Relaxed structures from a DFT study of MoO2NCl adsorbed on Mo/N-terminated β-Mo2N(001)

They can include metastable forms and reference structures, such as a clean host or a free molecule. Learned potentials proposed many of the starting structures, and made any amorphous part.

A slab (ClMo73N37O2), relaxed in rev-vdW-DF2 with the first 72 atoms held:
113
Lattice="12.0037 0 0 -3.0009 9.0027 0 0 0 27.5" pbc="T T F"
Mo 1.511 1.5 6
Mo 7.512 1.5 6
Mo -1.49 4.501 6
Mo 4.511 4.501 6
Mo 1.51 7.502 6
Mo 7.512 7.502 6
N 0.01 0 6.094
N 6.012 0 6.094
N 3.011 3.001 6.094
N 9.013 3.001 6.094
N 0.01 6.002 6.094
N 6.012 6.002 6.094
Mo 4.511 1.5 6.189
Mo 10.513 1.5 6.189
Mo 1.511 4.501 6.189
Mo 7.512 4.501 6.189
Mo -1.49 7.502 6.189
Mo 4.511 7.502 6.189
Mo 3.011 0 7.997
Mo 9.013 0 7.997
Mo 0.01 3.001 7.997
Mo 6.012 3.001 7.997
Mo 3.011 6.002 7.997
Mo 9.013 6.002 7.997
N 1.511 1.5 8.091
N 7.512 1.5 8.091
N -1.49 4.501 8.091
N 4.511 4.501 8.091
N 1.51 7.502 8.091
N 7.512 7.502 8.091
Mo 0.01 0 8.185
Mo 6.012 0 8.185
Mo 3.011 3.001 8.185
Mo 9.013 3.001 8.185
Mo 0.01 6.002 8.185
Mo 6.012 6.002 8.185
Mo 4.511 1.5 9.993
Mo 10.513 1.5 9.993
Mo 1.511 4.501 9.993
Mo 7.512 4.501 9.993
Mo -1.49 7.502 9.993
Mo 4.511 7.502 9.993
N 3.011 0 10.088
N 9.013 0 10.088
N 0.01 3.001 10.088
N 6.012 3.001 10.088
N 3.011 6.002 10.088
N 9.013 6.002 10.088
Mo 1.511 1.5 10.182
Mo 7.512 1.5 10.182
Mo -1.49 4.501 10.182
Mo 4.511 4.501 10.182
Mo 1.51 7.502 10.182
Mo 7.512 7.502 10.182
Mo 0.01 0 11.99
Mo 6.012 0 11.99
Mo 3.011 3.001 11.99
Mo 9.013 3.001 11.99
Mo 0.01 6.002 11.99
Mo 6.012 6.002 11.99
N 4.511 1.5 12.084
N 10.513 1.5 12.084
N 1.511 4.501 12.084
N 7.512 4.501 12.084
N -1.49 7.502 12.084
N 4.511 7.502 12.084
Mo 3.011 0 12.178
Mo 9.013 0 12.178
Mo 0.01 3.001 12.178
Mo 6.012 3.001 12.178
Mo 3.011 6.002 12.178
Mo 9.013 6.002 12.178
N 5.991 0.005 14.037
N 3.003 2.997 14.041
N 9.016 2.994 14.042
N 0.014 6.006 14.046
N 6.006 6.005 14.042
N -2.971 8.995 14.041
Mo 7.528 1.493 14.069
Mo 4.507 4.515 14.059
Mo 10.5 4.497 14.095
Mo 7.508 7.49 14.094
Mo 1.518 1.495 14.161
Mo 4.465 1.463 14.245
Mo 1.497 7.51 14.163
Mo 10.499 1.491 14.262
Mo 1.512 4.506 14.255
Mo 7.522 4.51 14.269
Mo -1.461 7.524 14.26
Mo 4.529 7.511 14.259
Mo 6.017 9 15.946
Mo 0.006 0.044 16.03
Mo 3.015 0.009 15.968
Mo 0.022 3.015 15.954
Mo 2.962 2.993 16.037
Mo 0.059 6.008 16.042
Mo 3 6.003 15.952
Mo 9.008 5.986 16.049
Mo 3.014 8.961 16.027
Mo 6.023 3.022 16.124
N 7.526 1.43 16.188
Mo 8.945 3.075 16.234
N -1.435 4.495 16.192
N 4.434 4.53 16.17
Mo 6.1 5.946 16.232
N 7.527 7.545 16.198
N 1.509 1.493 16.353
N 1.501 7.521 16.356
N 6.072 3.076 18.046
Mo 7.359 4.35 18.036
O 8.92 3.147 18.123
O 6.166 5.921 18.12
Cl 9.219 6.191 18.487

A slab (ClMo73N37O2), relaxed in rev-vdW-DF2 with the first 72 atoms held:
113
Lattice="12.0037 0 0 -3.0009 9.0027 0 0 0 27.5" pbc="T T F"
Mo 1.511 1.5 6
Mo 7.512 1.5 6
Mo -1.49 4.501 6
Mo 4.511 4.501 6
Mo 1.51 7.502 6
Mo 7.512 7.502 6
N 0.01 0 6.094
N 6.012 0 6.094
N 3.011 3.001 6.094
N 9.013 3.001 6.094
N 0.01 6.002 6.094
N 6.012 6.002 6.094
Mo 4.511 1.5 6.189
Mo 10.513 1.5 6.189
Mo 1.511 4.501 6.189
Mo 7.512 4.501 6.189
Mo -1.49 7.502 6.189
Mo 4.511 7.502 6.189
Mo 3.011 0 7.997
Mo 9.013 0 7.997
Mo 0.01 3.001 7.997
Mo 6.012 3.001 7.997
Mo 3.011 6.002 7.997
Mo 9.013 6.002 7.997
N 1.511 1.5 8.091
N 7.512 1.5 8.091
N -1.49 4.501 8.091
N 4.511 4.501 8.091
N 1.51 7.502 8.091
N 7.512 7.502 8.091
Mo 0.01 0 8.185
Mo 6.012 0 8.185
Mo 3.011 3.001 8.185
Mo 9.013 3.001 8.185
Mo 0.01 6.002 8.185
Mo 6.012 6.002 8.185
Mo 4.511 1.5 9.993
Mo 10.513 1.5 9.993
Mo 1.511 4.501 9.993
Mo 7.512 4.501 9.993
Mo -1.49 7.502 9.993
Mo 4.511 7.502 9.993
N 3.011 0 10.088
N 9.013 0 10.088
N 0.01 3.001 10.088
N 6.012 3.001 10.088
N 3.011 6.002 10.088
N 9.013 6.002 10.088
Mo 1.511 1.5 10.182
Mo 7.512 1.5 10.182
Mo -1.49 4.501 10.182
Mo 4.511 4.501 10.182
Mo 1.51 7.502 10.182
Mo 7.512 7.502 10.182
Mo 0.01 0 11.99
Mo 6.012 0 11.99
Mo 3.011 3.001 11.99
Mo 9.013 3.001 11.99
Mo 0.01 6.002 11.99
Mo 6.012 6.002 11.99
N 4.511 1.5 12.084
N 10.513 1.5 12.084
N 1.511 4.501 12.084
N 7.512 4.501 12.084
N -1.49 7.502 12.084
N 4.511 7.502 12.084
Mo 3.011 0 12.178
Mo 9.013 0 12.178
Mo 0.01 3.001 12.178
Mo 6.012 3.001 12.178
Mo 3.011 6.002 12.178
Mo 9.013 6.002 12.178
N 9.017 3.002 14.047
N 0.006 6.013 14.021
N 6.011 6.004 14.048
N 0.002 0.007 14.063
N 3.016 2.992 14.061
Mo -1.482 4.508 14.099
Mo 4.512 4.493 14.095
N 3.022 8.997 14.061
Mo 1.537 1.514 14.173
Mo 7.54 1.479 14.158
Mo 1.501 7.481 14.157
Mo 4.554 7.537 14.244
Mo 7.508 7.506 14.164
Mo 4.493 1.489 14.267
Mo 10.492 1.489 14.264
Mo 1.494 4.524 14.251
Mo 7.509 4.505 14.253
Mo -1.474 7.524 14.272
Mo 3.029 0.019 15.992
Mo 6.008 0.009 16.05
Mo 6.036 2.979 15.96
Mo 8.931 2.995 16.041
Mo 6.056 6.037 16.043
Mo 8.987 5.994 15.955
Mo -2.981 8.983 16.049
Mo 6.016 8.992 15.976
Mo -0.01 3.006 16.056
Mo 2.91 3.105 16.122
Mo 2.978 5.893 16.059
Mo 0.018 6.024 16.131
N 4.641 4.472 16.177
N 10.434 4.513 16.194
N 1.535 1.461 16.309
N 1.538 7.51 16.294
N 7.519 1.458 16.353
N 7.528 7.531 16.361
N 2.52 4.583 17.613
O -0.098 2.947 18.069
O 0.003 5.993 18.186
Mo 0.908 4.444 18.447
Cl 1.258 4.175 20.708

A slab (ClMo73N37O2), relaxed in rev-vdW-DF2 with the first 72 atoms held:
113
Lattice="12.0037 0 0 -3.0009 9.0027 0 0 0 27.5" pbc="T T F"
Mo 1.511 1.5 6
Mo 7.512 1.5 6
Mo -1.49 4.501 6
Mo 4.511 4.501 6
Mo 1.51 7.502 6
Mo 7.512 7.502 6
N 0.01 0 6.094
N 6.012 0 6.094
N 3.011 3.001 6.094
N 9.013 3.001 6.094
N 0.01 6.002 6.094
N 6.012 6.002 6.094
Mo 4.511 1.5 6.189
Mo 10.513 1.5 6.189
Mo 1.511 4.501 6.189
Mo 7.512 4.501 6.189
Mo -1.49 7.502 6.189
Mo 4.511 7.502 6.189
Mo 3.011 0 7.997
Mo 9.013 0 7.997
Mo 0.01 3.001 7.997
Mo 6.012 3.001 7.997
Mo 3.011 6.002 7.997
Mo 9.013 6.002 7.997
N 1.511 1.5 8.091
N 7.512 1.5 8.091
N -1.49 4.501 8.091
N 4.511 4.501 8.091
N 1.51 7.502 8.091
N 7.512 7.502 8.091
Mo 0.01 0 8.185
Mo 6.012 0 8.185
Mo 3.011 3.001 8.185
Mo 9.013 3.001 8.185
Mo 0.01 6.002 8.185
Mo 6.012 6.002 8.185
Mo 4.511 1.5 9.993
Mo 10.513 1.5 9.993
Mo 1.511 4.501 9.993
Mo 7.512 4.501 9.993
Mo -1.49 7.502 9.993
Mo 4.511 7.502 9.993
N 3.011 0 10.088
N 9.013 0 10.088
N 0.01 3.001 10.088
N 6.012 3.001 10.088
N 3.011 6.002 10.088
N 9.013 6.002 10.088
Mo 1.511 1.5 10.182
Mo 7.512 1.5 10.182
Mo -1.49 4.501 10.182
Mo 4.511 4.501 10.182
Mo 1.51 7.502 10.182
Mo 7.512 7.502 10.182
Mo 0.01 0 11.99
Mo 6.012 0 11.99
Mo 3.011 3.001 11.99
Mo 9.013 3.001 11.99
Mo 0.01 6.002 11.99
Mo 6.012 6.002 11.99
N 4.511 1.5 12.084
N 10.513 1.5 12.084
N 1.511 4.501 12.084
N 7.512 4.501 12.084
N -1.49 7.502 12.084
N 4.511 7.502 12.084
Mo 3.011 0 12.178
Mo 9.013 0 12.178
Mo 0.01 3.001 12.178
Mo 6.012 3.001 12.178
Mo 3.011 6.002 12.178
Mo 9.013 6.002 12.178
N 11.995 0.013 14.045
N 3.013 2.996 14.024
N 9.016 3.001 14.048
N 0.002 6.012 14.03
N 6.013 6.002 14.048
N 3.028 8.993 14.049
Mo 1.551 1.49 14.083
Mo -1.506 4.548 14.081
Mo 4.489 4.503 14.095
Mo 1.503 7.478 14.111
Mo 10.445 1.445 14.236
Mo 7.528 1.485 14.162
Mo 1.565 4.54 14.237
Mo 7.493 7.51 14.162
Mo 4.489 1.462 14.263
Mo 7.531 4.519 14.264
Mo -1.492 7.528 14.257
Mo 4.542 7.524 14.26
Mo 6.012 0.049 16.038
Mo 9.019 0.014 15.982
Mo 6.024 3.01 15.953
Mo 8.962 2.998 16.042
Mo 6.063 6.017 16.044
Mo 8.994 6.013 15.972
Mo 0.018 8.992 15.963
Mo 9.005 8.988 16.034
Mo 0.06 5.933 16.116
Mo 2.98 5.974 16.127
N 1.511 1.433 16.233
Mo 2.918 3.031 16.154
N 4.584 4.483 16.197
N 10.434 4.526 16.202
N 1.51 7.552 16.219
N 7.516 1.492 16.364
Mo 0.023 3.047 16.441
N 7.504 7.531 16.364
O 2.963 3.122 18.135
Mo 1.719 4.485 18.068
O 2.907 5.948 18.102
N 0.119 3.155 18.178
Cl -0.134 6.174 18.55

A slab (ClMo73N37O2), relaxed in rev-vdW-DF2 with the first 72 atoms held:
113
Lattice="12.0037 0 0 -3.0009 9.0027 0 0 0 27.5" pbc="T T F"
Mo 1.511 1.5 6
Mo 7.512 1.5 6
Mo -1.49 4.501 6
Mo 4.511 4.501 6
Mo 1.51 7.502 6
Mo 7.512 7.502 6
N 0.01 0 6.094
N 6.012 0 6.094
N 3.011 3.001 6.094
N 9.013 3.001 6.094
N 0.01 6.002 6.094
N 6.012 6.002 6.094
Mo 4.511 1.5 6.189
Mo 10.513 1.5 6.189
Mo 1.511 4.501 6.189
Mo 7.512 4.501 6.189
Mo -1.49 7.502 6.189
Mo 4.511 7.502 6.189
Mo 3.011 0 7.997
Mo 9.013 0 7.997
Mo 0.01 3.001 7.997
Mo 6.012 3.001 7.997
Mo 3.011 6.002 7.997
Mo 9.013 6.002 7.997
N 1.511 1.5 8.091
N 7.512 1.5 8.091
N -1.49 4.501 8.091
N 4.511 4.501 8.091
N 1.51 7.502 8.091
N 7.512 7.502 8.091
Mo 0.01 0 8.185
Mo 6.012 0 8.185
Mo 3.011 3.001 8.185
Mo 9.013 3.001 8.185
Mo 0.01 6.002 8.185
Mo 6.012 6.002 8.185
Mo 4.511 1.5 9.993
Mo 10.513 1.5 9.993
Mo 1.511 4.501 9.993
Mo 7.512 4.501 9.993
Mo -1.49 7.502 9.993
Mo 4.511 7.502 9.993
N 3.011 0 10.088
N 9.013 0 10.088
N 0.01 3.001 10.088
N 6.012 3.001 10.088
N 3.011 6.002 10.088
N 9.013 6.002 10.088
Mo 1.511 1.5 10.182
Mo 7.512 1.5 10.182
Mo -1.49 4.501 10.182
Mo 4.511 4.501 10.182
Mo 1.51 7.502 10.182
Mo 7.512 7.502 10.182
Mo 0.01 0 11.99
Mo 6.012 0 11.99
Mo 3.011 3.001 11.99
Mo 9.013 3.001 11.99
Mo 0.01 6.002 11.99
Mo 6.012 6.002 11.99
N 4.511 1.5 12.084
N 10.513 1.5 12.084
N 1.511 4.501 12.084
N 7.512 4.501 12.084
N -1.49 7.502 12.084
N 4.511 7.502 12.084
Mo 3.011 0 12.178
Mo 9.013 0 12.178
Mo 0.01 3.001 12.178
Mo 6.012 3.001 12.178
Mo 3.011 6.002 12.178
Mo 9.013 6.002 12.178
N 3.008 2.996 14.045
N 9.016 2.987 14.023
N 0.004 6.002 14.046
N 6.003 0.002 14.058
Mo 4.519 4.508 14.071
Mo 10.491 4.5 14.117
N 6.01 6.006 14.082
N -2.988 8.994 14.062
Mo 1.509 1.498 14.161
Mo 4.46 1.457 14.234
Mo 7.523 1.521 14.158
Mo 1.515 4.501 14.246
Mo 1.479 7.53 14.155
Mo 7.481 7.49 14.17
Mo 10.489 1.481 14.275
Mo 7.532 4.481 14.258
Mo -1.466 7.52 14.254
Mo 4.536 7.513 14.272
Mo 2.982 6.023 15.949
Mo 0.009 0.026 16.049
Mo 3.004 0.019 15.976
Mo 0.027 3.022 15.955
Mo 2.966 2.955 16.04
Mo 0.092 6.008 16.036
Mo 9.07 6.037 16.016
Mo 3.009 8.995 16.047
Mo 5.981 8.982 15.997
Mo 9.026 2.968 16.133
Mo 6.012 3.076 16.054
N 4.36 4.538 16.138
N -1.437 4.505 16.21
Mo 6.154 5.871 16.166
N 7.479 1.5 16.296
N 1.495 7.55 16.35
N 7.487 7.554 16.295
N 1.487 1.485 16.361
N 6.407 4.354 17.576
O 8.973 3.071 18.175
Cl 9.404 6.421 18.483
Mo 7.958 4.53 18.579
O 7.504 4.607 20.229
